Relaxed structures from a DFT study of Cp adsorbed on Si-terminated IrSi(011) (axes b < a < c)

They can include metastable forms and reference structures, such as a clean host or a free molecule. Learned potentials proposed many of the starting structures, and made any amorphous part.

A slab (C5H5Ir48Si48), relaxed in rev-vdW-DF2 with the first 48 atoms held:
106
Lattice="13.176 0 0 -5.5698 11.9409 0 0 0 25" pbc="T T F"
Si 6.923 2.416 6
Si -0.296 2.818 6
Si 2.237 5.401 6
Si 8.194 5.803 6
Si -2.449 8.386 6
Si 3.507 8.788 6
Si 6.04 11.371 6
Si -1.179 11.774 6
Ir 0.398 0.6 6.788
Ir 4.62 2.107 6.788
Ir 8.888 3.585 6.788
Ir -0.066 5.092 6.788
Ir 4.201 6.571 6.788
Ir 8.423 8.078 6.788
Ir -0.485 9.556 6.788
Ir 3.737 11.063 6.788
Ir 6.696 0.194 7.05
Ir 10.963 1.672 7.05
Ir 2.009 3.179 7.05
Ir 6.277 4.657 7.05
Ir -2.677 6.164 7.05
Ir 1.59 7.643 7.05
Ir 5.812 9.15 7.05
Ir -3.096 10.628 7.05
Si 2.703 0.961 7.837
Si 8.66 1.364 7.837
Si 11.193 3.947 7.837
Si 3.973 4.349 7.837
Si 6.506 6.932 7.837
Si -0.713 7.334 7.837
Si 1.82 9.917 7.837
Si 7.777 10.319 7.837
Si 12.434 0.724 8.916
Si 5.215 1.126 8.916
Si 7.747 3.709 8.916
Si 0.528 4.111 8.916
Si 3.061 6.694 8.916
Si 9.018 7.096 8.916
Si -1.625 9.68 8.916
Si 4.331 10.082 8.916
Ir 10.131 0.415 9.704
Ir 1.222 1.894 9.704
Ir 5.444 3.401 9.704
Ir 9.712 4.879 9.704
Ir 0.758 6.386 9.704
Ir 5.025 7.864 9.704
Ir -3.929 9.371 9.704
Ir 0.339 10.849 9.704
Ir 7.523 1.506 9.942
Ir -1.37 2.975 9.901
Ir 2.836 4.486 9.911
Ir 7.114 5.959 9.908
Ir -1.85 7.469 9.912
Ir 2.424 8.936 9.9
Ir 6.638 10.46 9.905
Ir -2.255 11.931 9.905
Si 3.509 2.268 10.736
Si 9.538 2.641 10.71
Si 4.821 5.631 10.737
Si 7.318 8.237 10.734
Si 0.134 8.624 10.733
Si 2.617 11.233 10.724
Si -4.558 11.609 10.726
Si -1.176 5.254 10.752
Si 0.104 2.137 11.881
Si 6.118 2.481 11.862
Si 8.601 5.124 11.883
Si 1.444 5.46 11.887
Si 3.899 8.077 11.87
Si -3.238 8.44 11.879
Si -0.736 11.058 11.911
Si 5.215 11.458 11.908
Ir 5.954 9.23 12.55
Ir -3.08 10.791 12.549
Ir 6.826 0.284 12.635
Ir 10.975 1.834 12.569
Ir 2.159 3.252 12.592
Ir 6.293 4.819 12.579
Ir -2.53 6.234 12.606
Ir 1.587 7.797 12.552
Ir 8.362 2.847 12.702
Ir 3.29 10.26 12.703
Ir 4.188 1.328 12.793
Ir -0.494 4.318 12.808
Ir 3.688 5.85 12.799
Ir 7.994 7.308 12.806
Ir -1.009 8.831 12.765
Ir 7.479 11.822 12.787
Si 1.851 1.033 13.404
Si 4.409 3.612 13.406
Si 10.328 3.998 13.412
Si -0.272 6.604 13.424
Si 5.663 7.017 13.401
Si 8.211 9.594 13.392
Si 9.11 0.613 13.576
Si 0.996 9.96 13.586
C 6.877 0.246 14.856
H 6.143 1.009 15.144
C 8.316 0.536 15.343
C 0.978 10.762 15.341
H 8.442 1.512 15.84
H -0.009 10.645 15.815
C 3.125 11.285 16.148
C 2.154 10.349 16.153
H 2.228 9.373 16.636
H 4.099 11.18 16.628

A slab (C5H5Ir48Si48), relaxed in rev-vdW-DF2 with the first 48 atoms held:
106
Lattice="13.176 0 0 -5.5698 11.9409 0 0 0 25" pbc="T T F"
Si 6.923 2.416 6
Si -0.296 2.818 6
Si 2.237 5.401 6
Si 8.194 5.803 6
Si -2.449 8.386 6
Si 3.507 8.788 6
Si 6.04 11.371 6
Si -1.179 11.774 6
Ir 0.398 0.6 6.788
Ir 4.62 2.107 6.788
Ir 8.888 3.585 6.788
Ir -0.066 5.092 6.788
Ir 4.201 6.571 6.788
Ir 8.423 8.078 6.788
Ir -0.485 9.556 6.788
Ir 3.737 11.063 6.788
Ir 6.696 0.194 7.05
Ir 10.963 1.672 7.05
Ir 2.009 3.179 7.05
Ir 6.277 4.657 7.05
Ir -2.677 6.164 7.05
Ir 1.59 7.643 7.05
Ir 5.812 9.15 7.05
Ir -3.096 10.628 7.05
Si 2.703 0.961 7.837
Si 8.66 1.364 7.837
Si 11.193 3.947 7.837
Si 3.973 4.349 7.837
Si 6.506 6.932 7.837
Si -0.713 7.334 7.837
Si 1.82 9.917 7.837
Si 7.777 10.319 7.837
Si 12.434 0.724 8.916
Si 5.215 1.126 8.916
Si 7.747 3.709 8.916
Si 0.528 4.111 8.916
Si 3.061 6.694 8.916
Si 9.018 7.096 8.916
Si -1.625 9.68 8.916
Si 4.331 10.082 8.916
Ir 10.131 0.415 9.704
Ir 1.222 1.894 9.704
Ir 5.444 3.401 9.704
Ir 9.712 4.879 9.704
Ir 0.758 6.386 9.704
Ir 5.025 7.864 9.704
Ir -3.929 9.371 9.704
Ir 0.339 10.849 9.704
Ir 7.521 1.503 9.907
Ir -1.374 2.974 9.905
Ir 2.834 4.494 9.901
Ir 7.109 5.958 9.912
Ir -1.851 7.478 9.905
Ir 2.425 8.944 9.911
Ir 6.632 10.452 9.899
Ir -2.257 11.933 9.942
Si 3.489 2.298 10.71
Si 9.5 2.651 10.735
Si -1.17 5.255 10.726
Si 7.317 8.245 10.733
Si 0.129 8.617 10.736
Si 2.623 11.227 10.736
Si -4.544 11.598 10.724
Si 4.817 5.633 10.752
Si 0.131 2.107 11.908
Si 6.135 2.498 11.883
Si 8.576 5.111 11.879
Si 1.451 5.475 11.882
Si 3.896 8.094 11.888
Si -3.285 8.486 11.911
Si -0.78 11.071 11.862
Si 5.23 11.427 11.87
Ir -2.537 6.248 12.548
Ir 6.835 0.277 12.577
Ir 10.975 1.834 12.551
Ir 2.151 3.259 12.569
Ir 6.277 4.82 12.605
Ir 1.593 7.81 12.592
Ir 5.953 9.213 12.551
Ir -3.07 10.786 12.636
Ir 4.173 1.319 12.702
Ir 7.465 11.797 12.703
Ir 8.371 2.871 12.806
Ir -0.496 4.313 12.786
Ir 3.68 5.856 12.808
Ir 7.987 7.297 12.765
Ir -1.009 8.835 12.795
Ir 3.3 10.293 12.799
Si 9.092 0.635 13.401
Si 4.385 3.586 13.412
Si 10.351 4.034 13.392
Si -0.289 6.593 13.404
Si 5.658 7.023 13.424
Si 0.967 10.001 13.407
Si 1.829 1.053 13.577
Si 8.163 9.592 13.588
C -3.122 10.819 14.856
H -2.119 10.48 15.141
C 2.098 0.303 15.344
C -4.271 9.915 15.341
H 2.93 0.832 15.838
H -3.955 8.97 15.812
C 0.863 0.137 16.156
C 8.036 10.8 16.162
H 0.358 0.972 16.645
H 7.126 10.45 16.652

A slab (C5H5Ir48Si48), relaxed in rev-vdW-DF2 with the first 48 atoms held:
106
Lattice="13.176 0 0 -5.5698 11.9409 0 0 0 25" pbc="T T F"
Si 6.923 2.416 6
Si -0.296 2.818 6
Si 2.237 5.401 6
Si 8.194 5.803 6
Si -2.449 8.386 6
Si 3.507 8.788 6
Si 6.04 11.371 6
Si -1.179 11.774 6
Ir 0.398 0.6 6.788
Ir 4.62 2.107 6.788
Ir 8.888 3.585 6.788
Ir -0.066 5.092 6.788
Ir 4.201 6.571 6.788
Ir 8.423 8.078 6.788
Ir -0.485 9.556 6.788
Ir 3.737 11.063 6.788
Ir 6.696 0.194 7.05
Ir 10.963 1.672 7.05
Ir 2.009 3.179 7.05
Ir 6.277 4.657 7.05
Ir -2.677 6.164 7.05
Ir 1.59 7.643 7.05
Ir 5.812 9.15 7.05
Ir -3.096 10.628 7.05
Si 2.703 0.961 7.837
Si 8.66 1.364 7.837
Si 11.193 3.947 7.837
Si 3.973 4.349 7.837
Si 6.506 6.932 7.837
Si -0.713 7.334 7.837
Si 1.82 9.917 7.837
Si 7.777 10.319 7.837
Si 12.434 0.724 8.916
Si 5.215 1.126 8.916
Si 7.747 3.709 8.916
Si 0.528 4.111 8.916
Si 3.061 6.694 8.916
Si 9.018 7.096 8.916
Si -1.625 9.68 8.916
Si 4.331 10.082 8.916
Ir 10.131 0.415 9.704
Ir 1.222 1.894 9.704
Ir 5.444 3.401 9.704
Ir 9.712 4.879 9.704
Ir 0.758 6.386 9.704
Ir 5.025 7.864 9.704
Ir -3.929 9.371 9.704
Ir 0.339 10.849 9.704
Ir 7.524 1.506 9.904
Ir -1.381 2.974 9.911
Ir 2.832 4.484 9.907
Ir 7.11 5.955 9.911
Ir 2.443 8.947 9.88
Ir 6.635 10.458 9.907
Ir -2.26 11.924 9.904
Ir -1.837 7.499 9.953
Si 3.512 2.265 10.723
Si 9.505 2.642 10.748
Si -1.162 5.244 10.742
Si 4.814 5.629 10.727
Si 7.297 8.239 10.726
Si 0.173 8.62 10.684
Si 2.627 11.226 10.714
Si -4.564 11.61 10.729
Si 0.074 2.119 11.886
Si 6.122 2.458 11.877
Si 8.556 5.076 11.883
Si 1.394 5.449 11.915
Si 3.887 8.064 11.862
Si -3.323 8.402 11.856
Si -0.783 11.008 11.917
Si 5.232 11.434 11.885
Ir 6.819 0.224 12.527
Ir -2.57 6.177 12.509
Ir 1.558 7.79 12.455
Ir -3.123 10.761 12.547
Ir 10.949 1.823 12.598
Ir 2.143 3.232 12.561
Ir 6.258 4.798 12.581
Ir 5.931 9.209 12.569
Ir -1.116 8.719 12.697
Ir 3.284 10.245 12.744
Ir 4.181 1.29 12.769
Ir 8.344 2.839 12.796
Ir -0.509 4.31 12.809
Ir 3.65 5.826 12.771
Ir 7.955 7.277 12.785
Ir 7.465 11.811 12.79
Si 9.051 0.583 13.405
Si 1.847 1.019 13.387
Si 4.387 3.579 13.401
Si 10.321 4.013 13.437
Si 5.619 6.993 13.408
Si 8.173 9.566 13.405
Si 0.996 9.906 13.522
Si -0.285 6.595 13.59
C -0.877 8.832 14.908
H -1.88 9.211 15.143
C 0.294 9.702 15.328
C -0.544 7.415 15.368
H 0.048 10.691 15.741
H -1.381 6.874 15.837
C 1.17 8.817 16.135
C 0.708 7.547 16.151
H 1.212 6.699 16.616
H 2.101 9.156 16.59
